Relaxed structures from a DFT study of an O vacancy near the interface of amorphous Al2O3 on amorphous In3GaZn2O8

They can include metastable forms and reference structures, such as a clean host or a free molecule. Learned potentials proposed many of the starting structures, and made any amorphous part.

A reaction's end (Al52Ga10H2In30O157Zn20, charge +2), relaxed in r2SCAN:
271
Lattice="11 0 0 0 11 0 0 0 26.1985" pbc="T T T"
O 0.329 10.048 0.217
O 7.53 9.457 0.272
In 8.224 3.519 0.375
O 5.432 7.106 0.395
In 2.534 3.705 0.616
Zn 3.613 0.307 0.743
Zn 6.924 0.236 0.78
O 9.168 5.195 0.987
Ga 5.693 5.26 0.983
O 6.008 3.224 1.115
In 3.428 7.424 1.114
In 9.399 9.106 1.081
O 1.298 7.713 1.17
O 3.827 5.187 1.399
In 0.055 6.011 1.415
Zn 0.042 2.396 1.62
O 9.175 2.235 1.678
O 3.268 9.649 1.724
O 3.298 2.014 1.886
Zn 1.333 9.713 1.957
O 1.022 3.952 2.277
O 5.84 0.115 2.407
O 9.429 7.479 2.4
O 0.859 0.771 2.56
O 8.849 10.522 2.565
In 5.341 2.13 2.747
O 6.48 5.685 2.686
Zn 8.417 5.729 2.703
O 3.953 7.236 3.158
Ga 2.338 1.531 3.446
Zn 4.101 5.153 3.389
Ga 10.316 0.086 3.513
Zn 8.87 2.732 3.498
O 0.548 6.488 3.62
O 0.224 9.423 3.622
In 4.271 9.453 3.552
O 7.16 1.972 3.909
O 9.413 4.511 4.006
Ga 10.176 7.719 4.101
In 7.254 10.699 4.109
O 4.689 3.495 4.191
O 6.133 8.928 4.209
O 3.524 0.35 4.267
In 0.619 4.413 4.322
Zn 2.3 7.092 4.255
In 6.361 6.88 4.542
O 10.044 1.519 4.593
O 2.634 5.266 4.809
O 1.769 2.555 4.876
O 8.501 7.114 4.989
O 2.924 8.687 5.189
Zn 1.159 9.463 5.35
O 8.838 10.174 5.536
In 6.316 2.86 5.603
O 6.813 4.976 5.657
O 10.81 8.084 5.894
Zn 4.299 0.495 6.017
O 6.338 0.504 5.96
In 8.918 5.011 6.046
In 3.162 3.844 6.134
O 0.064 4.803 6.341
O 5.143 6.915 6.269
In 9.129 1.056 6.44
Zn 1.183 1.535 6.479
O 4.532 2.355 6.626
O 8.131 2.962 6.755
In 8.831 8.404 6.775
O 1.244 10.613 6.841
Zn 0.336 6.552 7.067
In 3.828 8.233 7.074
Zn 5.85 5.455 7.306
O 10.643 1.806 7.557
O 4.288 10.29 7.595
O 2.12 2.827 7.697
O 9.307 6.446 7.662
O 1.717 7.76 7.871
O 7.126 8.775 7.899
In 6.394 10.783 7.974
O 4.146 4.691 8.053
Ga 0.872 9.472 8.198
O 8.304 0.569 8.353
In 3.989 2.534 8.695
O 10.117 9.204 8.833
In 7.763 2.782 8.851
O 6.801 4.844 8.942
O 5.927 1.697 8.981
In 0.385 3.08 8.955
O 4.321 7.97 9.158
Zn 8.633 5.601 9.287
O 9.473 3.846 9.652
In 6.471 8.053 9.715
Zn 2.169 7.525 9.813
O 1.751 9.675 9.825
In 3.879 10.092 9.785
O 3.226 1.085 9.998
In 4.681 5.269 9.999
In 9.255 10.996 10.073
O 6.017 10.075 10.223
O 10.8 1.358 10.395
O 1.709 3.749 10.419
O 8.403 7.22 10.429
Ga 10.069 8.062 10.375
O 0.43 6.902 10.603
Zn 1.473 0.458 10.68
O 4.594 3.305 10.742
O 7.98 1.698 10.869
Zn 5.965 1.786 10.976
O 3.107 6.347 11.036
O 5.903 6.53 11.151
Ga 2.934 2.809 11.558
O 9.763 9.515 11.559
In 9.601 2.667 11.682
In 1.347 5.355 11.858
O 3.704 9.505 11.927
O 2.06 1.341 12.326
H 6.819 4.431 12.339
Zn 7.636 6.804 12.263
In 4.406 7.47 12.325
Zn 5.613 10.268 12.272
O 10.626 4.17 12.493
O 5.462 1.103 12.682
O 2.872 4.143 12.83
O 7.625 4.766 12.75
O 6.211 8.542 12.835
O 10.066 1.39 13.383
Ga 9.919 8.996 13.363
Ga 0.891 1.454 13.713
O 8.639 7.656 13.662
O 0.647 8.459 13.704
In 2.519 9.541 13.667
O 0.926 5.738 13.988
O 3.345 7.587 14.018
H 5.213 3.38 14.218
Al 10.984 4.307 14.204
Ga 5.972 1.603 14.379
O 7.632 2.507 14.54
Zn 3.755 4.169 14.469
Al 7.854 4.245 14.462
O 1.391 10.982 14.642
O 0.985 2.964 14.743
In 7.093 8.823 14.698
Al 0.815 7.168 14.931
O 9.385 9.951 14.891
O 6.511 10.806 14.98
O 9.484 4.647 15.086
In 9.141 1.106 15.291
O 7.218 5.595 15.431
O 3.134 9.423 15.746
O 4.045 5.759 15.833
O 10.3 7.34 15.857
Al 3.656 7.661 15.861
O 5.635 7.7 15.944
O 5.261 1.612 16.132
Al 8.861 6.294 16.059
O 1.954 6.942 16.227
O 3.002 3.565 16.318
Al 1.895 10.547 16.348
Al 5.712 5.86 16.418
Al 9.819 9.001 16.375
Al 1.245 2.689 16.547
O 8.143 8.224 16.631
O 10.424 2.17 16.665
Al 2.387 5.269 16.73
Al 6.261 0.265 16.806
O 2.066 1.185 16.924
O 8.088 0.338 16.958
O 0.674 4.399 17.028
O 0.336 9.753 16.977
Al 4.506 2.908 17.076
Al 9.848 3.752 17.337
O 5.707 4.204 17.25
O 8.925 5.32 17.549
Al 6.526 8.218 17.531
O 5.563 9.793 17.467
O 8.128 3.014 17.636
O 3.89 7.736 17.899
O 6.593 6.387 17.982
Al 7.293 4.526 18.055
O 2.61 10.272 18.222
Al 8.036 1.43 18.348
Al 4.105 9.401 18.371
O 2.581 5.353 18.491
O 4.05 2.173 18.574
O 6.364 1.001 18.684
Al 0.879 9.631 18.719
Al 2.499 1.167 18.783
O 1.391 2.633 18.817
Al 1.141 4.424 19.123
Al 2.806 6.987 19.086
O 10.168 3.551 19.153
O 1.39 8.019 19.253
O 6.825 8.485 19.274
O 10.177 9.118 19.275
O 0.777 0.268 19.544
O 9.29 0.98 19.486
O 0.062 5.788 19.481
Al 10.858 1.927 19.554
Al 7.218 6.778 19.72
O 7.526 4.726 19.832
Al 5.075 1.559 19.915
Al 10.67 7.463 19.939
Al 9.446 5.065 19.957
O 8.927 6.826 20.064
O 4.503 9.41 20.121
Al 9.433 10.367 20.25
O 3.347 0.842 20.452
Al 6.281 9.728 20.458
O 3.506 6.748 20.703
O 1.822 4.311 20.927
O 5.995 6.334 20.928
O 5.913 2.842 20.952
O 7.941 10.078 21.028
O 5.766 0.381 21.178
O 0.381 1.937 21.29
Al 6.191 4.587 21.285
Al 3.655 10.335 21.445
Al 0.878 0.223 21.453
O 1.927 9.802 21.494
O 9.842 4.641 21.637
Al 2.913 5.451 21.714
O 0.097 7.44 21.668
O 10.328 10.454 21.749
Al 4.901 7.458 21.789
Al 1.329 3.1 22.108
O 6.15 8.756 22.05
Al 6.549 1.664 22.228
O 4.345 4.543 22.271
Al 1.638 8.164 22.401
Al 0.08 5.768 22.545
O 3.536 8.445 22.61
O 8.181 2.298 22.678
Al 7.585 9.567 22.676
O 7.181 4.828 22.817
O 1.863 6.324 22.835
O 2.704 2.375 22.997
Al 8.826 4.1 22.986
O 4.007 10.948 23.189
O 0.978 0.395 23.413
O 0.628 4.065 23.356
Al 10.436 10.013 23.438
O 7.051 0.081 23.534
Al 4.119 3.294 23.48
O 8.977 8.895 23.511
O 5.56 2.272 23.647
O 5.07 6.719 23.58
Al 2.627 0.802 23.825
O 9.764 5.864 23.784
O 0.714 8.812 23.885
Al 6.48 5.805 24.128
Al 8.536 1.501 24.247
Al 4.078 8.053 24.235
Al 5.409 10.892 24.295
Al 9.2 7.36 24.437
O 9.822 0.325 24.594
O 9.339 3.337 24.616
O 7.478 7.126 24.81
O 5.336 9.186 24.836
Al 0.06 3.831 24.979
O 3.976 3.354 25.262
Al 0.53 0.582 25.364
O 2.766 7.999 25.359
O 2.353 0.521 25.506
O 6.429 4.63 25.46
O 7.431 1.796 25.625
Al 5.664 2.595 25.555
Al 0.967 8.386 25.636
O 5.173 0.78 25.826
O 10.219 7.737 25.82
Al 6.499 8.242 25.801
O 0.516 2.316 25.865
O 0.98 4.951 25.984

A reaction's end (Al52Ga10H2In30O157Zn20, charge +2), relaxed in r2SCAN:
271
Lattice="11 0 0 0 11 0 0 0 26.1985" pbc="T T T"
O 0.326 10.048 0.224
O 7.534 9.453 0.277
In 8.221 3.507 0.395
O 5.428 7.107 0.388
In 2.542 3.712 0.622
Zn 3.608 0.313 0.745
Zn 6.918 0.229 0.781
O 9.174 5.19 0.979
Ga 5.697 5.263 0.984
O 6.015 3.221 1.117
In 3.427 7.427 1.12
In 9.399 9.1 1.098
O 1.297 7.714 1.171
O 3.833 5.19 1.403
In 0.061 6.008 1.423
Zn 0.051 2.395 1.629
O 9.185 2.229 1.692
O 3.272 9.655 1.727
O 3.302 2.018 1.885
Zn 1.338 9.713 1.962
O 1.026 3.961 2.273
O 5.85 0.114 2.411
O 9.443 7.47 2.411
O 0.871 0.776 2.571
O 8.861 10.515 2.585
O 6.49 5.695 2.683
Zn 8.427 5.723 2.7
In 5.35 2.126 2.756
O 3.964 7.244 3.158
Zn 4.129 5.164 3.399
Ga 10.332 0.087 3.524
Ga 2.354 1.538 3.456
Zn 8.886 2.724 3.518
O 0.57 6.498 3.627
O 0.237 9.423 3.627
In 4.288 9.463 3.552
O 7.172 1.967 3.918
O 9.427 4.513 3.998
Ga 10.191 7.722 4.118
In 7.27 10.705 4.131
O 4.716 3.503 4.185
O 6.152 8.934 4.204
O 3.556 0.368 4.268
In 0.644 4.423 4.319
Zn 2.322 7.103 4.272
O 10.054 1.509 4.615
In 6.393 6.893 4.55
O 2.663 5.275 4.817
O 1.782 2.567 4.879
O 8.523 7.128 5.008
O 2.957 8.7 5.197
Zn 1.187 9.467 5.349
In 6.334 2.871 5.608
O 8.843 10.168 5.571
O 6.835 4.986 5.663
O 10.835 8.096 5.904
Zn 4.322 0.516 6.027
O 6.36 0.509 5.985
In 8.945 5.018 6.04
In 3.16 3.867 6.166
O 0.091 4.818 6.322
O 5.179 6.943 6.277
In 9.148 1.045 6.471
Zn 1.19 1.554 6.489
O 4.545 2.381 6.624
O 8.156 2.965 6.756
In 8.857 8.415 6.824
O 1.254 10.628 6.83
Zn 0.378 6.559 7.058
In 3.868 8.255 7.093
Zn 5.858 5.467 7.306
O 10.657 1.812 7.585
O 9.345 6.446 7.648
O 4.3 10.319 7.608
O 2.134 2.823 7.71
O 1.763 7.767 7.866
O 7.159 8.783 7.989
In 6.419 10.792 8.007
O 4.176 4.716 8.088
Ga 0.893 9.472 8.18
O 8.339 0.573 8.4
In 4.011 2.558 8.7
In 7.787 2.78 8.848
O 10.148 9.19 8.817
O 6.832 4.846 8.938
O 5.948 1.709 8.97
In 0.399 3.021 9.034
Zn 8.655 5.615 9.25
O 4.34 8.019 9.196
O 9.483 3.868 9.677
Zn 2.283 7.517 9.8
In 6.537 8.12 9.85
O 1.756 9.711 9.806
In 3.87 10.124 9.779
In 4.835 5.243 10.045
O 3.221 1.131 10.056
In 9.288 0.067 10.156
O 5.994 10.142 10.253
O 1.817 3.7 10.384
O 8.502 7.193 10.439
Ga 10.154 8.059 10.355
O 10.803 1.427 10.495
O 0.54 6.913 10.605
Zn 1.433 0.438 10.709
O 4.651 3.284 10.726
O 7.99 1.71 10.903
Zn 6.034 1.872 11.007
O 3.217 6.323 11.05
O 6.01 6.553 11.202
Ga 2.996 2.671 11.514
O 9.837 9.51 11.555
In 9.394 2.966 11.771
In 1.478 5.296 11.773
O 3.636 9.494 11.919
Zn 7.861 6.368 12.179
Zn 5.478 10.359 12.26
O 2.07 1.268 12.371
In 4.462 7.48 12.358
O 10.848 4.191 12.504
O 8.009 4.485 12.648
O 5.384 1.201 12.715
O 3.017 4.056 12.755
O 6.135 8.688 12.821
H 5.01 4.624 13.148
Ga 9.903 8.885 13.328
H 5.632 4.957 13.413
O 10.025 1.595 13.45
O 8.595 7.564 13.566
In 2.448 9.493 13.642
Ga 0.857 1.436 13.705
O 0.628 8.307 13.672
O 3.321 7.548 14.024
Al 0.042 4.244 14.236
O 1.195 5.56 14.22
Ga 6.073 1.399 14.378
Al 7.938 4.193 14.368
Zn 3.014 4.371 14.544
O 7.561 2.485 14.595
In 7.092 8.733 14.625
O 1.262 10.91 14.622
O 1.083 2.923 14.781
O 9.372 9.895 14.833
Al 0.853 7.099 14.967
O 6.526 10.712 15.021
O 9.543 4.566 15.131
In 9.164 1.089 15.306
O 7.226 5.544 15.338
O 3.111 9.425 15.711
O 10.286 7.285 15.803
O 3.981 5.761 15.87
Al 3.64 7.663 15.87
O 5.618 7.663 15.909
Al 8.838 6.259 16.032
O 5.244 1.609 16.055
O 1.933 7.002 16.326
Al 9.807 8.953 16.321
Al 1.854 10.52 16.319
O 2.969 3.587 16.387
Al 5.697 5.82 16.35
Al 1.249 2.673 16.628
O 8.13 8.175 16.587
O 10.438 2.164 16.687
Al 6.251 0.254 16.823
Al 2.349 5.317 16.836
O 8.092 0.332 16.947
O 2.073 1.149 16.9
Al 4.5 2.888 17.041
O 0.304 9.716 16.967
O 0.667 4.411 17.068
O 5.712 4.171 17.181
Al 9.842 3.763 17.315
O 8.903 5.318 17.535
Al 6.501 8.186 17.498
O 5.545 9.777 17.454
O 8.136 3.008 17.634
O 6.57 6.355 17.94
O 3.898 7.728 17.919
Al 7.278 4.513 18.03
O 2.592 10.242 18.213
Al 8.04 1.427 18.337
Al 4.098 9.393 18.378
O 4.053 2.137 18.538
O 6.357 1.006 18.64
O 2.565 5.356 18.57
Al 0.86 9.61 18.712
Al 2.498 1.13 18.768
O 1.39 2.615 18.776
Al 2.806 7.003 19.12
O 10.174 3.548 19.152
Al 1.106 4.413 19.151
O 6.802 8.458 19.245
O 1.377 8.012 19.276
O 10.166 9.106 19.284
O 0.769 0.256 19.529
O 9.28 0.97 19.485
Al 10.851 1.912 19.535
O 0.037 5.786 19.493
Al 7.196 6.754 19.698
O 7.505 4.716 19.812
Al 5.073 1.544 19.9
Al 9.424 5.057 19.96
Al 10.647 7.457 19.955
O 8.901 6.816 20.065
O 4.494 9.397 20.124
Al 9.424 10.357 20.251
O 3.35 0.823 20.435
Al 6.276 9.694 20.454
O 3.495 6.749 20.732
O 5.904 2.829 20.941
O 1.8 4.294 20.937
O 5.977 6.32 20.916
O 7.936 10.037 21.017
O 5.786 0.37 21.146
O 0.384 1.93 21.268
Al 6.173 4.576 21.285
Al 3.641 10.317 21.446
Al 0.867 0.215 21.45
O 1.914 9.794 21.492
O 9.825 4.634 21.639
Al 2.897 5.437 21.72
O 0.078 7.435 21.682
Al 4.892 7.442 21.802
O 10.314 10.456 21.75
O 6.143 8.738 22.048
Al 1.312 3.085 22.12
Al 6.548 1.649 22.222
O 4.335 4.531 22.267
Al 1.627 8.156 22.409
Al 0.063 5.76 22.551
O 3.528 8.446 22.618
O 8.176 2.296 22.679
Al 7.577 9.554 22.674
O 7.166 4.824 22.814
O 1.847 6.313 22.839
O 2.697 2.371 22.998
Al 8.813 4.101 22.994
O 4.006 10.95 23.176
O 0.972 0.398 23.402
O 0.608 4.053 23.361
Al 10.427 10.011 23.44
O 7.039 0.074 23.516
Al 4.116 3.285 23.48
O 8.971 8.892 23.514
O 5.556 2.262 23.641
O 5.059 6.712 23.582
Al 2.622 0.795 23.82
O 9.747 5.856 23.787
O 0.709 8.815 23.889
Al 6.472 5.801 24.132
Al 4.075 8.053 24.242
Al 8.544 1.513 24.253
Al 5.405 10.895 24.291
Al 9.194 7.357 24.443
O 9.82 0.326 24.593
O 9.33 3.33 24.622
O 7.47 7.126 24.807
O 5.337 9.188 24.832
Al 0.053 3.826 24.99
O 3.977 3.35 25.261
Al 0.526 0.579 25.371
O 2.762 8 25.363
O 2.349 0.512 25.5
O 6.425 4.626 25.46
O 7.43 1.789 25.625
Al 5.665 2.594 25.556
Al 0.962 8.387 25.641
O 5.169 0.779 25.823
O 10.214 7.738 25.822
Al 6.497 8.245 25.802
O 0.51 2.31 25.87
O 0.982 4.948 25.983

A reaction's end (Al52Ga10H2In30O157Zn20, charge +2), relaxed in HSE06:
271
Lattice="11 0 0 0 11 0 0 0 26.1985" pbc="T T T"
O 0.319 10.039 0.211
O 7.525 9.445 0.267
In 8.235 3.513 0.371
O 5.422 7.12 0.377
In 2.555 3.708 0.624
Zn 3.61 0.308 0.735
Zn 6.906 0.219 0.764
O 9.183 5.176 0.994
Ga 5.699 5.279 0.974
O 6.027 3.229 1.104
In 3.425 7.431 1.099
O 1.293 7.69 1.144
In 9.384 9.087 1.072
O 3.839 5.187 1.391
In 0.063 5.991 1.404
Zn 0.055 2.387 1.603
O 9.186 2.246 1.678
O 3.264 9.646 1.728
O 3.303 2.011 1.892
Zn 1.327 9.705 1.945
O 1.032 3.947 2.278
O 5.847 0.133 2.405
O 9.445 7.472 2.386
O 0.862 0.769 2.563
O 8.853 10.494 2.568
In 5.365 2.138 2.728
O 6.482 5.712 2.676
Zn 8.425 5.723 2.701
O 3.928 7.234 3.137
Zn 4.095 5.131 3.382
Ga 10.319 0.075 3.496
Ga 2.345 1.521 3.451
Zn 8.876 2.705 3.504
O 0.546 6.473 3.61
O 0.231 9.418 3.623
In 4.241 9.431 3.56
O 7.159 1.961 3.919
O 9.412 4.494 4.007
Ga 10.184 7.713 4.085
In 7.241 10.694 4.106
O 4.704 3.472 4.171
O 6.111 8.929 4.186
O 3.49 0.31 4.28
In 0.617 4.409 4.314
Zn 2.3 7.064 4.253
In 6.366 6.887 4.536
O 10.038 1.48 4.6
O 2.642 5.237 4.813
O 1.766 2.546 4.877
O 8.491 7.114 4.962
O 2.912 8.654 5.202
Zn 1.155 9.447 5.365
In 6.31 2.854 5.594
O 6.814 4.966 5.65
O 8.794 10.172 5.554
O 10.78 8.083 5.882
Zn 4.309 0.49 6.011
O 6.332 0.503 5.962
In 8.912 4.992 6.032
In 3.138 3.826 6.149
O 0.051 4.814 6.313
O 5.166 6.925 6.264
In 9.119 1.048 6.443
Zn 1.167 1.532 6.49
O 4.525 2.36 6.621
In 8.8 8.387 6.742
O 8.114 2.948 6.753
O 1.211 10.605 6.853
Zn 0.304 6.558 7.058
In 3.834 8.219 7.068
Zn 5.848 5.44 7.296
O 10.622 1.831 7.548
O 9.275 6.435 7.636
O 4.309 10.262 7.581
O 2.115 2.824 7.717
O 1.701 7.753 7.869
O 7.143 8.784 7.913
In 6.399 10.783 7.967
O 4.147 4.677 8.056
Ga 0.868 9.463 8.211
O 8.302 0.567 8.359
In 3.997 2.516 8.693
In 7.771 2.78 8.849
O 6.797 4.832 8.939
O 10.123 9.212 8.866
O 5.939 1.701 8.988
In 0.375 3.068 8.963
O 4.322 7.957 9.137
Zn 8.621 5.599 9.281
O 9.474 3.838 9.645
In 6.462 8.047 9.702
Zn 2.138 7.519 9.814
O 1.76 9.662 9.827
In 3.88 10.062 9.762
O 3.246 1.04 9.945
In 4.666 5.266 9.991
In 9.271 10.997 10.062
O 5.997 10.051 10.221
O 10.816 1.342 10.39
O 1.66 3.771 10.439
O 8.388 7.22 10.435
Ga 10.046 8.073 10.398
O 0.405 6.912 10.632
Zn 1.514 0.471 10.676
O 4.556 3.305 10.736
O 8.006 1.696 10.868
Zn 5.969 1.786 10.979
O 3.088 6.34 11.025
O 5.873 6.538 11.126
Ga 2.907 2.886 11.578
O 9.747 9.528 11.573
In 9.632 2.632 11.69
In 1.304 5.375 11.873
O 3.686 9.491 11.936
O 2.072 1.397 12.31
Zn 7.611 6.829 12.277
In 4.383 7.46 12.309
Zn 5.594 10.243 12.258
H 6.792 4.457 12.425
O 10.597 4.152 12.521
O 5.514 1.086 12.69
O 2.856 4.203 12.848
O 7.588 4.815 12.826
O 6.181 8.513 12.855
O 10.108 1.387 13.402
Ga 9.916 9.022 13.38
Ga 0.932 1.464 13.725
O 8.621 7.707 13.669
O 0.638 8.468 13.734
In 2.525 9.502 13.687
O 0.864 5.752 13.979
O 3.361 7.568 14.023
H 5.255 3.429 14.231
Al 10.973 4.296 14.228
Ga 6.017 1.563 14.386
O 7.654 2.499 14.543
Zn 3.777 4.181 14.476
Al 7.858 4.244 14.512
O 1.455 10.989 14.63
In 7.068 8.807 14.709
O 0.997 2.97 14.762
Al 0.795 7.164 14.946
O 9.409 9.977 14.911
O 6.508 10.778 15.005
O 9.491 4.61 15.157
In 9.178 1.121 15.304
O 7.238 5.595 15.489
O 3.136 9.401 15.757
O 4.055 5.762 15.862
O 10.29 7.344 15.878
Al 3.653 7.644 15.869
O 5.642 7.696 15.965
O 5.285 1.619 16.124
Al 8.847 6.322 16.126
O 1.952 6.921 16.218
O 3.016 3.566 16.329
Al 1.91 10.543 16.348
Al 5.715 5.862 16.45
Al 9.824 9.012 16.377
Al 1.258 2.692 16.573
O 8.147 8.225 16.644
O 10.438 2.175 16.68
Al 2.398 5.263 16.746
Al 6.273 0.271 16.823
O 2.075 1.18 16.924
O 8.098 0.363 16.95
O 0.688 4.404 17.035
O 0.347 9.753 16.974
Al 4.523 2.906 17.076
Al 9.861 3.771 17.321
O 5.714 4.207 17.273
Al 6.528 8.219 17.545
O 5.573 9.799 17.485
O 8.145 3.035 17.632
O 8.943 5.337 17.6
O 3.888 7.733 17.906
O 6.601 6.39 17.999
Al 7.302 4.534 18.068
O 2.616 10.272 18.22
Al 8.052 1.45 18.339
Al 4.106 9.398 18.37
O 2.579 5.357 18.503
O 4.062 2.16 18.566
O 6.382 1.024 18.675
Al 0.885 9.634 18.716
Al 2.509 1.164 18.78
O 1.404 2.635 18.801
O 10.192 3.561 19.147
Al 1.135 4.426 19.124
Al 2.803 6.989 19.095
O 1.393 8.026 19.257
O 6.821 8.479 19.284
O 10.183 9.125 19.27
O 0.785 0.271 19.537
O 9.302 0.988 19.475
Al 10.871 1.931 19.54
O 0.071 5.798 19.488
Al 7.223 6.777 19.735
O 7.529 4.731 19.843
Al 5.086 1.561 19.911
Al 9.453 5.076 19.941
Al 10.673 7.471 19.941
O 8.932 6.832 20.063
O 4.504 9.415 20.119
Al 9.438 10.377 20.24
O 3.356 0.844 20.444
Al 6.28 9.729 20.458
O 3.511 6.746 20.706
O 1.825 4.312 20.927
O 5.999 6.332 20.939
O 5.911 2.847 20.957
O 7.944 10.08 21.013
O 5.778 0.388 21.166
O 0.397 1.939 21.275
Al 6.199 4.588 21.294
Al 0.879 0.226 21.445
Al 3.653 10.34 21.435
O 1.928 9.808 21.494
O 9.843 4.648 21.625
Al 2.914 5.452 21.716
O 0.097 7.449 21.667
O 10.328 10.462 21.738
Al 4.901 7.461 21.791
O 6.15 8.764 22.044
Al 1.33 3.104 22.104
Al 6.554 1.668 22.228
O 4.34 4.545 22.288
Al 1.636 8.167 22.398
Al 0.075 5.772 22.529
O 3.531 8.446 22.605
O 8.18 2.315 22.68
Al 7.584 9.581 22.662
O 7.181 4.833 22.824
O 1.854 6.326 22.825
O 2.698 2.381 23.005
Al 8.836 4.126 22.989
O 4.004 10.955 23.174
O 0.619 4.067 23.347
O 0.975 0.398 23.402
Al 10.432 10.015 23.424
O 7.047 0.09 23.515
Al 4.119 3.29 23.485
O 8.972 8.903 23.494
O 5.554 2.261 23.647
O 5.069 6.733 23.58
Al 2.623 0.799 23.814
O 9.751 5.872 23.759
O 0.709 8.817 23.878
Al 6.474 5.813 24.126
Al 8.55 1.524 24.241
Al 4.076 8.068 24.229
Al 5.408 10.912 24.275
Al 9.195 7.369 24.415
O 9.821 0.329 24.575
O 9.347 3.343 24.614
O 7.476 7.136 24.795
O 5.335 9.204 24.821
Al 0.075 3.804 24.972
Al 0.53 0.565 25.347
O 3.983 3.346 25.267
O 2.765 8.01 25.353
O 2.352 0.502 25.49
O 6.428 4.649 25.463
O 7.437 1.806 25.611
Al 5.673 2.595 25.551
Al 0.958 8.387 25.626
O 5.18 0.78 25.819
O 10.208 7.745 25.799
Al 6.49 8.248 25.778
O 0.513 2.291 25.852
O 0.989 4.913 25.988
